Relaxed point defects in Bi3ScSe6 (P21/m)

Each is one defect in a periodic cell, named by the atoms that it adds and removes. Nearby atoms may have rearranged, and its site needn't be the most stable one. Unless it was free, the lattice is the bulk crystal's, which may come from another functional.

As in place of one Se atom (AsBi18Sc6Se35, charge +1), loosely relaxed in r2SCAN+rVV10:
60
Lattice="-3.3707 0 11.3641 11.9976 0 0.1079 0 12.0073 0" pbc="T T T"
Sc 2.309 3.12 0.38
Sc 2.061 7.036 0.428
Sc 1.883 10.879 0.507
Se 4.324 5.23 0.856
Se 4.196 9.218 0.902
Se 4.487 1.366 0.966
Se 11.355 2.728 1.004
Se 11.113 11.055 1.121
Se 11.26 6.945 1.181
Bi 6.623 7.219 1.709
Bi 6.609 3.253 1.772
Bi 6.551 11.212 1.818
Se 8.554 5.279 1.989
Se 8.448 9.201 2.171
Se 8.403 1.2 2.265
Se 1.889 0.833 2.615
Se 1.826 4.893 2.565
Se 1.717 8.897 2.619
Bi -0.751 0.847 3.467
Bi -0.778 4.879 3.496
Bi -0.873 8.815 3.592
Se 5.663 2.871 4.694
Se 5.685 6.864 4.697
Se 5.635 10.858 4.741
Bi 2.659 6.876 4.846
Bi 2.614 2.864 4.858
Bi 2.577 10.876 4.862
Se -0.157 2.861 5.392
Se -0.162 6.814 5.423
Se -0.205 10.868 5.436
Se 8.751 0.849 6.035
Se 8.773 4.861 6.053
Se 8.707 8.834 6.057
Bi 5.982 0.881 6.627
Bi 6.025 4.851 6.632
Bi 5.93 8.858 6.656
Se 2.911 0.876 6.792
Se 2.956 4.889 6.762
Se 2.908 8.848 6.811
Bi 9.516 2.775 7.945
Bi 9.327 10.842 7.946
Bi 9.364 6.838 7.968
Se 6.927 2.824 8.914
Se 6.739 10.907 8.929
Se 6.759 6.825 8.979
Se 0.281 3.272 9.226
Se 0.181 7.194 9.265
Se -0.123 11.596 9.422
Bi 2.081 5.266 9.666
Bi 1.92 9.267 9.75
Bi 2.102 1.291 9.753
As -2.087 0.953 10.244
Se -2.452 4.977 10.252
Se -2.611 8.96 10.261
Se 4.049 7.585 10.421
Se 4.408 3.206 10.595
Se 4.206 11.239 10.625
Sc 6.846 4.827 11.042
Sc 6.271 0.996 11.094
Sc 6.621 9 11.071

As in place of one Se atom (AsBi18Sc6Se35, charge -1), relaxed in r2SCAN+rVV10:
60
Lattice="-3.3707 0 11.3641 11.9976 0 0.1079 0 12.0073 0" pbc="T T T"
Sc 2.037 3.021 0.419
Sc 2.051 7.039 0.417
Sc 2.04 11.054 0.416
Se 4.296 0.988 0.891
Se 4.282 5.009 0.877
Se 4.28 8.976 0.869
Se 11.193 2.985 1.188
Se 11.202 6.998 1.2
Se 11.197 11.009 1.192
Bi 6.582 7.008 1.734
Bi 6.553 3.012 1.765
Bi 6.55 11.008 1.766
Se 8.391 1.002 2.212
Se 8.428 4.999 2.162
Se 8.427 9.016 2.16
Se 1.778 1.018 2.558
Se 1.776 5.012 2.572
Se 1.781 9.02 2.571
Bi -0.83 1.004 3.493
Bi -0.845 5 3.503
Bi -0.842 9.023 3.497
Se 5.63 6.995 4.641
Se 5.687 2.983 4.704
Se 5.694 11.007 4.706
Bi 2.614 7.012 4.845
Bi 2.604 11.017 4.848
Bi 2.601 3.013 4.851
Se -0.156 3.007 5.405
Se -0.169 7.016 5.401
Se -0.153 11.022 5.407
Se 8.784 4.979 6.026
Se 8.786 9.003 6.024
Se 8.818 0.996 6.111
Bi 6.07 0.994 6.618
Bi 6.079 5.007 6.595
Bi 6.083 8.987 6.597
Se 2.956 1.012 6.77
Se 2.952 5.009 6.764
Se 2.952 9.023 6.759
Bi 9.465 7.001 7.831
Bi 9.473 2.894 8.171
Bi 9.474 11.118 8.175
Se 6.801 3.033 8.885
Se 6.886 6.99 8.877
Se 6.802 10.956 8.888
Se 0.23 2.981 9.305
Se 0.208 6.991 9.275
Se 0.233 11 9.297
Bi 2.09 0.982 9.734
Bi 2.06 5 9.712
Bi 2.065 8.978 9.707
As -2.708 1.009 10.274
Se -2.555 5.015 10.286
Se -2.553 9.009 10.285
Se 4.333 2.984 10.61
Se 4.388 7.01 10.564
Se 4.327 11.018 10.61
Sc 6.504 0.969 11.033
Sc 6.595 4.974 11.037
Sc 6.605 8.969 11.037

One Bi vacancy (Bi17Sc6Se36), relaxed in r2SCAN+rVV10:
59
Lattice="-3.3707 0 11.3641 15.3683 0 -11.2563 -6.7414 12.0073 22.7283" pbc="T T T"
Se 12.177 0.885 -5.313
Bi 9.37 0.876 -4.753
Bi 12.861 2.817 -3.428
Se 10.263 2.898 -2.518
Se 7.8 3.273 -0.82
Sc 9.944 1.001 -0.366
Se 4.242 1.647 0.336
Se 11.134 3.011 1.159
Bi 6.677 3.235 1.688
Se 8.532 1.23 2.142
Se 8.429 5.271 2.209
Se 1.946 0.885 2.456
Bi -0.68 0.857 3.44
Se 5.716 2.87 4.654
Bi 2.716 2.846 4.895
Se -0.088 2.888 5.369
Se 8.791 4.83 6.045
Bi 6.017 4.883 6.589
Se 2.93 0.884 6.821
Se 2.954 4.899 6.774
Bi 9.43 6.844 7.929
Se 6.807 6.877 8.835
Se 0.502 2.733 9.637
Bi 2.076 5.097 9.825
Se -2.63 0.96 10.226
Se -2.555 4.953 10.252
Se 4.339 7.229 10.554
Sc 6.519 5.061 11.035
Sc 6.465 9.114 11.011
Sc -1.475 2.941 11.776
Sc -1.411 6.95 11.763
Se 1.042 5.361 12.349
Se 7.755 7.016 12.52
Se 7.827 11.018 12.503
Bi 3.212 7.272 13.065
Se 5.051 9.338 13.544
Se -1.566 4.909 13.865
Bi -4.149 4.882 14.851
Se 2.324 6.887 16.025
Se 2.366 10.909 16.009
Bi -0.695 6.886 16.188
Se -3.479 6.891 16.744
Se 5.432 8.833 17.37
Bi 2.662 8.91 17.938
Se -0.393 8.893 18.115
Bi 6.177 10.815 19.292
Se 3.504 10.891 20.186
Se -3.211 7.094 20.693
Se -3.279 11.232 20.662
Bi -1.511 9.27 21.02
Se -6.036 8.92 21.594
Se 1.079 11.181 21.844
Sc -4.767 10.911 22.993
Se -2.421 9.362 23.62
Bi -0.089 11.287 24.286
Se -4.941 8.877 25.225
Bi -7.515 8.864 26.215
Bi -4.008 10.935 27.609
Se -6.833 10.89 28.079
